Relaxed structures from a DFT study of O on N's site next to S on N's site in AlN (P63mc)

They can include metastable forms, forms that only their symmetry keeps from distorting, and reference structures, such as a clean host or a free molecule. Many lattices were held, and may come from another functional. Learned potentials proposed many of the starting structures, and made any amorphous part.

A supercell with the defect (80 Al, 78 N, 1 O and 1 S atoms), relaxed in r2SCAN:
160
Lattice="-12.4285 0 0 6.2142 -5.3817 9.9579 -1.5536 13.4542 0" pbc="T T T"
Al -6.138 1.806 0.015
Al -7.753 4.526 0
Al -4.71 4.54 0.012
Al -1.602 4.47 0.013
Al -12.428 7.14 -0.001
Al -3.122 7.162 0
Al -1.549 9.774 0.008
Al -9.302 12.565 0.006
Al -6.17 12.593 0.006
Al -9.079 1.923 0.104
Al -0.544 1.905 0.117
Al -12.415 12.301 0.085
Al -3.077 1.968 0.195
N -10.869 -0.933 1.937
N -7.774 -0.891 1.901
N -4.659 -0.879 1.902
N -1.545 -0.871 1.856
N -9.292 1.809 1.949
N -6.239 1.797 1.912
N -10.885 4.472 1.898
N -7.774 4.484 1.897
N -4.689 4.514 1.915
N -1.576 4.491 1.927
N -9.327 7.167 1.891
N -6.219 7.194 1.9
N -3.112 7.179 1.901
N -0.006 7.171 1.898
N -10.872 9.86 1.894
N -7.766 9.872 1.901
N -4.652 9.881 1.898
N -1.549 9.859 1.904
N -0.004 1.803 1.975
N -3.241 1.858 2.095
Al -10.881 0.901 2.482
Al -7.763 0.891 2.529
Al -1.614 0.95 2.466
Al -9.33 3.606 2.517
Al -6.222 3.59 2.504
Al -0.014 3.593 2.515
Al -10.887 6.267 2.473
Al -7.768 6.276 2.466
Al -4.666 6.294 2.49
Al -1.558 6.283 2.497
Al -9.323 8.959 2.47
Al -6.206 8.982 2.479
Al -3.1 8.967 2.485
Al 0.005 8.962 2.492
Al -10.858 11.644 2.514
Al -7.764 11.674 2.469
Al -4.655 11.687 2.47
Al -1.571 11.657 2.506
Al -4.72 0.899 2.561
Al -3.144 3.64 2.567
N -9.316 -1.803 4.4
N -6.218 -1.775 4.357
N -3.102 -1.776 4.366
N -0.009 -1.797 4.394
N -7.774 0.894 4.413
N -4.696 0.882 4.448
N -1.571 0.896 4.391
N 1.554 0.89 4.387
N -9.328 3.589 4.405
N -6.216 3.581 4.403
N -0.009 3.598 4.411
N -7.762 6.257 4.352
N -4.65 6.279 4.386
N -1.551 6.29 4.401
N 1.537 6.265 4.366
N -9.325 8.952 4.365
N -6.198 8.97 4.393
N -3.084 8.967 4.379
N 0.011 8.971 4.39
N -3.113 3.619 4.451
Al -9.324 7.137 4.914
Al -6.215 7.145 4.925
Al -7.78 9.889 4.889
Al -4.619 9.889 4.925
Al -7.768 -0.898 4.991
Al -4.665 -0.907 4.989
Al -1.555 -0.883 4.982
Al 1.552 -0.898 4.976
Al -9.332 1.788 4.987
Al -6.229 1.791 5.016
Al -3.123 1.797 4.971
Al -0.011 1.79 4.961
Al -7.77 4.473 4.982
Al -4.672 4.491 5.003
Al -1.552 4.5 5.004
Al 1.545 4.482 4.986
Al -3.102 7.179 4.984
Al 0.005 7.18 4.983
Al -1.536 9.866 4.988
Al 1.561 9.861 4.98
N -6.214 -3.562 6.758
N -3.059 -3.574 6.818
N -9.316 7.099 6.782
N -6.212 7.142 6.82
N 0.037 -3.59 6.89
N 3.156 -3.6 6.887
N -7.772 -0.903 6.878
N -4.656 -0.919 6.884
N -1.548 -0.896 6.88
N 1.549 -0.899 6.867
N -6.221 1.781 6.904
N -3.113 1.79 6.882
N -0.005 1.796 6.869
N 3.102 1.784 6.883
N -7.762 4.46 6.875
N -4.666 4.482 6.897
N -1.55 4.498 6.9
N 1.553 4.474 6.882
N -3.103 7.181 6.889
N 0.014 7.187 6.889
Al -6.204 8.974 7.14
Al -9.257 8.896 7.298
Al 1.563 6.268 7.447
Al -6.223 -1.803 7.464
Al -3.096 -1.794 7.464
Al 0.007 -1.79 7.472
Al 3.101 -1.791 7.482
Al -7.777 0.884 7.485
Al -4.661 0.881 7.47
Al -1.554 0.902 7.459
Al 1.544 0.895 7.465
Al -6.213 3.572 7.48
Al -3.103 3.584 7.464
Al 0 3.586 7.466
Al 3.106 3.575 7.466
Al -7.762 6.253 7.452
Al -4.655 6.275 7.464
Al -1.539 6.292 7.481
Al -3.079 8.977 7.464
Al 0.051 8.982 7.504
O 3.539 8.553 8.986
N -6.25 -1.767 9.346
N -1.474 -4.474 9.368
S -4.701 -4.429 9.378
N 1.65 -4.441 9.407
N -3.074 -1.755 9.367
N -0.013 -1.784 9.376
N 3.011 -1.683 9.353
N -4.657 0.874 9.372
N -1.546 0.919 9.364
N 1.522 0.933 9.366
N 4.646 0.896 9.381
N -6.192 3.549 9.377
N -3.084 3.576 9.368
N 0.003 3.609 9.368
N 3.098 3.566 9.367
N -7.732 6.142 9.359
N -4.619 6.234 9.368
N -1.525 6.304 9.382
N 1.578 6.28 9.353
Al -3.11 1.782 9.948
Al 3.17 7.083 9.92
Al -4.681 -0.93 9.955
Al -0.008 1.826 9.955
Al -4.634 4.438 9.953
Al -1.544 4.5 9.952
Al 1.56 4.486 9.951
